Relaxed structures from a DFT study of EtSH adsorbed on bare Pd(111)

They can include metastable forms and reference structures, such as a clean host or a free molecule. Learned potentials proposed many of the starting structures, and made any amorphous part.

A slab (C2H6Pd64S), relaxed in r2SCAN+rVV10 with the first 32 atoms held:
73
Lattice="11.0037 0 0 -5.5019 9.5295 0 0 0 28" pbc="T T F"
Pd 0 1.589 5
Pd 2.751 1.589 5
Pd 5.503 1.589 5
Pd 8.254 1.589 5
Pd -1.375 3.971 5
Pd 1.375 3.971 5
Pd 4.127 3.971 5
Pd 6.878 3.971 5
Pd -2.751 6.354 5
Pd 0 6.354 5
Pd 2.751 6.354 5
Pd 5.503 6.354 5
Pd -4.127 8.736 5
Pd -1.375 8.736 5
Pd 1.375 8.736 5
Pd 4.127 8.736 5
Pd 1.375 0.794 7.246
Pd 4.127 0.794 7.246
Pd 6.878 0.794 7.246
Pd 9.629 0.794 7.246
Pd 0 3.177 7.246
Pd 2.751 3.177 7.246
Pd 5.503 3.177 7.246
Pd 8.254 3.177 7.246
Pd -1.375 5.559 7.246
Pd 1.375 5.559 7.246
Pd 4.127 5.559 7.246
Pd 6.878 5.559 7.246
Pd -2.751 7.942 7.246
Pd 0 7.942 7.246
Pd 2.751 7.942 7.246
Pd 5.503 7.942 7.246
Pd -1.375 2.383 9.478
Pd 1.373 2.384 9.479
Pd 4.126 2.38 9.479
Pd 6.878 2.38 9.479
Pd 0.002 4.775 9.508
Pd 2.753 4.761 9.478
Pd 5.502 4.763 9.479
Pd 8.253 4.762 9.478
Pd -4.123 7.145 9.477
Pd -1.364 7.139 9.505
Pd 1.37 7.139 9.497
Pd 4.126 7.146 9.477
Pd -2.752 9.527 9.475
Pd 0.001 9.528 9.478
Pd 2.75 9.525 9.478
Pd 5.501 9.528 9.479
Pd 0.005 1.576 11.739
Pd 2.757 1.581 11.738
Pd 5.508 1.583 11.738
Pd 8.259 1.577 11.735
Pd -1.379 3.942 11.737
Pd 1.39 3.944 11.739
Pd 4.133 3.96 11.74
Pd 6.878 3.958 11.737
Pd -2.774 6.343 11.731
Pd 2.779 6.345 11.73
Pd 5.502 6.345 11.737
Pd -4.126 8.731 11.741
Pd 1.394 8.744 11.736
Pd 4.136 8.729 11.741
Pd -1.385 8.75 11.728
Pd 0.002 6.347 11.828
H -2.744 6.234 14.014
S 0.224 6.396 14.096
H 1.186 7.346 14.198
H -1.283 8.275 14.254
C -1.12 7.386 14.872
C -2.375 6.553 15.003
H -3.164 7.147 15.466
H -2.208 5.657 15.603
H -0.73 7.686 15.847

A slab (C2H6Pd64S), relaxed in r2SCAN+rVV10 with the first 32 atoms held:
73
Lattice="11.0037 0 0 -5.5019 9.5295 0 0 0 28" pbc="T T F"
Pd 0 1.589 5
Pd 2.751 1.589 5
Pd 5.503 1.589 5
Pd 8.254 1.589 5
Pd -1.375 3.971 5
Pd 1.375 3.971 5
Pd 4.127 3.971 5
Pd 6.878 3.971 5
Pd -2.751 6.354 5
Pd 0 6.354 5
Pd 2.751 6.354 5
Pd 5.503 6.354 5
Pd -4.127 8.736 5
Pd -1.375 8.736 5
Pd 1.375 8.736 5
Pd 4.127 8.736 5
Pd 1.375 0.794 7.246
Pd 4.127 0.794 7.246
Pd 6.878 0.794 7.246
Pd 9.629 0.794 7.246
Pd 0 3.177 7.246
Pd 2.751 3.177 7.246
Pd 5.503 3.177 7.246
Pd 8.254 3.177 7.246
Pd -1.375 5.559 7.246
Pd 1.375 5.559 7.246
Pd 4.127 5.559 7.246
Pd 6.878 5.559 7.246
Pd -2.751 7.942 7.246
Pd 0 7.942 7.246
Pd 2.751 7.942 7.246
Pd 5.503 7.942 7.246
Pd 0.002 0.002 9.475
Pd 2.75 0 9.476
Pd 8.253 -0.001 9.479
Pd -1.376 2.381 9.479
Pd 1.379 2.396 9.505
Pd 4.13 2.381 9.478
Pd 6.878 2.382 9.479
Pd -2.748 4.763 9.48
Pd 0.01 4.758 9.505
Pd 2.747 4.758 9.498
Pd 5.5 4.763 9.479
Pd -4.126 7.145 9.479
Pd -1.374 7.144 9.477
Pd 1.376 7.147 9.479
Pd 4.126 7.144 9.476
Pd -0.001 9.528 9.479
Pd -0.006 1.559 11.728
Pd 2.77 1.559 11.731
Pd 5.51 1.58 11.742
Pd 8.253 1.58 11.736
Pd -1.391 3.967 11.741
Pd 4.152 3.962 11.738
Pd 6.883 3.963 11.739
Pd -2.749 6.348 11.744
Pd 5.513 6.347 11.738
Pd -0.012 6.366 11.734
Pd 2.769 6.364 11.735
Pd -4.118 8.722 11.737
Pd -1.369 8.728 11.739
Pd 1.38 8.733 11.737
Pd 4.131 8.724 11.731
Pd 1.375 3.961 11.825
H 0.224 1.536 13.925
S 1.612 4.277 14.063
H 0.363 4.613 14.459
H 2.561 2.184 14.562
C 0.451 1.853 14.957
C 1.701 2.698 15.001
H -0.418 2.389 15.342
H 0.594 0.946 15.549
H 1.957 2.993 16.021

A slab (C2H6Pd64S), relaxed in rev-vdW-DF2 with the first 32 atoms held:
73
Lattice="11.0752 0 0 -5.5376 9.5914 0 0 0 28.182" pbc="T T F"
Pd 0 1.599 5.033
Pd 2.769 1.599 5.033
Pd 5.539 1.599 5.033
Pd 8.308 1.599 5.033
Pd -1.384 3.997 5.033
Pd 1.384 3.997 5.033
Pd 4.154 3.997 5.033
Pd 6.923 3.997 5.033
Pd -2.769 6.395 5.033
Pd 0 6.395 5.033
Pd 2.769 6.395 5.033
Pd 5.539 6.395 5.033
Pd -4.154 8.793 5.033
Pd -1.384 8.793 5.033
Pd 1.384 8.793 5.033
Pd 4.154 8.793 5.033
Pd 1.384 0.799 7.293
Pd 4.154 0.799 7.293
Pd 6.923 0.799 7.293
Pd 9.692 0.799 7.293
Pd 0 3.198 7.293
Pd 2.769 3.198 7.293
Pd 5.539 3.198 7.293
Pd 8.308 3.198 7.293
Pd -1.384 5.595 7.293
Pd 1.384 5.595 7.293
Pd 4.154 5.595 7.293
Pd 6.923 5.595 7.293
Pd -2.769 7.994 7.293
Pd 0 7.994 7.293
Pd 2.769 7.994 7.293
Pd 5.539 7.994 7.293
Pd 2.767 0.003 9.526
Pd 5.548 0.002 9.547
Pd 11.073 0.002 9.537
Pd -1.383 2.399 9.537
Pd 1.382 2.402 9.537
Pd 4.154 2.397 9.537
Pd 6.926 2.4 9.539
Pd -2.767 4.793 9.54
Pd 2.768 4.792 9.534
Pd 5.538 4.796 9.539
Pd -4.151 7.194 9.538
Pd -1.383 7.19 9.543
Pd 4.158 7.196 9.534
Pd 0 4.818 9.579
Pd 1.385 7.199 9.55
Pd 2.755 9.583 9.573
Pd 0.015 1.589 11.812
Pd 2.78 1.591 11.81
Pd 5.543 1.618 11.805
Pd 8.33 1.612 11.81
Pd -1.385 3.966 11.815
Pd 1.409 3.959 11.816
Pd 4.166 3.989 11.813
Pd 6.928 3.994 11.811
Pd -2.781 6.381 11.806
Pd 2.819 6.367 11.784
Pd 5.551 6.388 11.814
Pd -4.141 8.787 11.812
Pd -1.412 8.81 11.767
Pd 4.198 8.789 11.814
Pd 0 6.325 11.866
Pd 1.442 8.832 11.888
S 0.572 7.598 13.688
H -2.084 6.373 14.398
H -1.337 8.772 14.431
H 1.375 6.856 14.511
C -0.744 7.987 14.93
C -1.582 6.779 15.294
H -0.976 5.978 15.742
H -0.217 8.43 15.788
H -2.357 7.074 16.018

A slab (C2H6Pd64S), relaxed in vdW-DF2 with the first 32 atoms held:
73
Lattice="11.5682 0 0 -5.7841 10.0183 0 0 0 29.4364" pbc="T T F"
Pd 0 1.671 5.257
Pd 2.892 1.671 5.257
Pd 5.785 1.671 5.257
Pd 8.677 1.671 5.257
Pd -1.446 4.175 5.257
Pd 1.445 4.175 5.257
Pd 4.339 4.175 5.257
Pd 7.231 4.175 5.257
Pd -2.892 6.68 5.257
Pd 0 6.68 5.257
Pd 2.892 6.68 5.257
Pd 5.785 6.68 5.257
Pd -4.339 9.184 5.257
Pd -1.446 9.184 5.257
Pd 1.445 9.184 5.257
Pd 4.339 9.184 5.257
Pd 1.445 0.835 7.618
Pd 4.339 0.835 7.618
Pd 7.231 0.835 7.618
Pd 10.123 0.835 7.618
Pd 0 3.34 7.618
Pd 2.892 3.34 7.618
Pd 5.785 3.34 7.618
Pd 8.677 3.34 7.618
Pd -1.446 5.844 7.618
Pd 1.445 5.844 7.618
Pd 4.339 5.844 7.618
Pd 7.231 5.844 7.618
Pd -2.892 8.349 7.618
Pd 0 8.349 7.618
Pd 2.892 8.349 7.618
Pd 5.785 8.349 7.618
Pd 5.782 0.002 9.957
Pd 11.565 0.001 9.961
Pd -1.446 2.508 9.958
Pd 1.441 2.507 9.957
Pd 4.335 2.504 9.96
Pd 7.229 2.504 9.96
Pd 0 5.028 9.996
Pd 2.892 5.008 9.957
Pd 5.782 5.01 9.959
Pd 8.674 5.008 9.955
Pd -4.336 7.515 9.954
Pd -1.428 7.505 9.999
Pd 1.431 7.505 9.991
Pd 4.332 7.516 9.956
Pd -2.893 10.016 9.956
Pd 2.889 10.017 9.956
Pd 0.003 1.661 12.333
Pd 2.893 1.666 12.331
Pd 5.785 1.67 12.331
Pd 8.679 1.665 12.328
Pd -1.454 4.145 12.322
Pd 1.46 4.144 12.322
Pd 4.343 4.167 12.332
Pd 7.227 4.165 12.328
Pd -2.925 6.676 12.309
Pd 2.921 6.674 12.317
Pd 5.781 6.675 12.326
Pd -4.342 9.184 12.334
Pd -1.462 9.209 12.322
Pd 1.46 9.203 12.317
Pd 4.344 9.182 12.33
Pd -0.012 6.673 12.478
H -2.801 6.612 14.764
S 0.308 6.725 14.881
H 0.027 5.449 15.241
H -1.221 8.503 15.339
C -2.43 6.739 15.787
C -1.119 7.524 15.81
H -2.314 5.75 16.235
H -3.191 7.285 16.352
H -0.749 7.66 16.827
